Relaxed structures: P41212 SiO2(101) on C2/c Nb2O5(100)

2 cells of SiO2(101) on 3 of Nb2O5(100), with [010] along [010]; the film is strained by −1.7% and −1.7% in the plane and −0.4% along its normal. The learned potential PET-MAD placed the film on the substrate, for up to three pairs of terminations. DFT then relaxed up to 6 Å on each side of the interface, with the rest of the substrate held and the rest of the film rigid, and the same atoms of each slab alone.

The strained slab of P41212 SiO2(101) alone (80 O and 40 Si atoms), relaxed in r2SCAN+rVV10:
120
Lattice="4.868 0 0 0 16.6342 0 0 0 33.6" pbc="T T F"
O 2.177 1.927 7.042
O 3.892 9.069 7.89
O 2.467 4.504 8.122
Si 2.69 2.83 8.173
O 2.977 12.059 8.189
O 0.806 6.599 8.405
O 1.8 14.55 8.414
O 4.29 2.668 8.61
Si 3.606 10.54 8.609
Si 4.551 7.731 8.772
O 0.27 11.007 8.907
Si 0.517 15.342 8.893
Si 2.103 5.755 9.039
Si 2.833 13.426 9.055
O 4.216 14.308 9.06
O 3.247 6.915 9.169
O 0.378 0.187 9.29
Si 0.406 1.921 9.587
O 1.92 2.395 9.619
O 2.59 10.196 9.857
O 0.453 8.56 9.956
Si 0.989 10.08 10.038
O 2.022 5.181 10.588
O 2.38 13.226 10.598
O 4.724 2.049 11.104
O 0.264 10.672 11.345
Si 2.502 5.529 12.096
Si 2.531 13.818 12.13
O 2.126 15.382 12.101
O 2.209 7.112 12.159
Si 4.365 1.709 12.615
O 4.068 5.33 12.57
Si 4.365 10.026 12.615
O 4.068 13.647 12.57
O 2.822 1.255 12.683
O 2.822 9.572 12.683
O 0.389 0.45 13.082
O 0.389 8.767 13.082
O 1.635 4.691 13.197
Si 1.931 8.313 13.152
O 1.635 13.008 13.197
Si 1.931 16.63 13.152
O 4.584 2.939 13.629
Si 0.094 4.504 13.628
O 4.584 11.256 13.629
Si 0.094 12.822 13.628
O 2.304 7.813 14.641
O 2.304 16.13 14.641
O 4.741 5.062 15.124
O 4.741 13.379 15.124
Si 2.528 0.053 16.137
O 2.152 1.619 16.135
Si 2.528 8.371 16.137
O 2.152 9.936 16.135
Si 4.365 4.562 16.612
O 4.068 8.184 16.567
Si 4.365 12.88 16.612
O 4.068 16.501 16.567
O 2.822 4.108 16.68
O 2.822 12.425 16.68
Si 1.931 2.849 17.149
O 0.389 3.303 17.079
Si 1.931 11.166 17.149
O 0.389 11.62 17.079
O 1.635 7.543 17.194
O 1.635 15.861 17.194
O 4.584 5.792 17.626
Si 0.094 7.357 17.625
O 4.584 14.109 17.626
Si 0.094 15.674 17.625
O 2.304 2.349 18.638
O 2.304 10.666 18.638
O 4.741 7.915 19.121
O 4.741 16.232 19.121
Si 2.528 2.907 20.134
O 2.152 4.472 20.132
Si 2.528 11.224 20.134
O 2.152 12.789 20.132
O 4.068 2.72 20.564
Si 4.365 7.415 20.609
O 4.068 11.037 20.564
Si 4.365 15.732 20.609
O 2.822 6.961 20.677
O 2.822 15.278 20.677
Si 1.931 5.702 21.146
O 0.389 6.156 21.076
Si 1.931 14.019 21.146
O 0.389 14.473 21.076
O 1.635 2.08 21.191
O 1.635 10.397 21.191
O 4.589 0.323 21.645
Si 0.091 1.895 21.623
O 4.589 8.64 21.645
Si 0.091 10.212 21.623
O 2.356 5.223 22.606
O 2.356 13.541 22.606
O 4.749 2.404 23.15
O 4.749 10.721 23.15
Si 2.859 5.494 24.107
Si 2.859 13.811 24.107
O 4.419 5.212 24.225
O 4.419 13.529 24.225
O 2.593 7.144 24.346
O 2.593 15.461 24.346
Si 4.585 2.003 24.699
Si 4.585 10.32 24.699
Si 2.098 0.21 24.805
Si 2.098 8.527 24.805
O 0.587 0.599 24.93
O 0.587 8.916 24.93
O 3.061 1.43 24.954
O 3.061 9.747 24.954
O 1.963 4.674 25.119
O 1.963 12.991 25.119
Si 0.388 4.79 25.627
Si 0.388 13.107 25.627
O 0.031 3.138 25.738
O 0.031 11.455 25.738
O 0.111 5.759 26.784
O 0.111 14.076 26.784
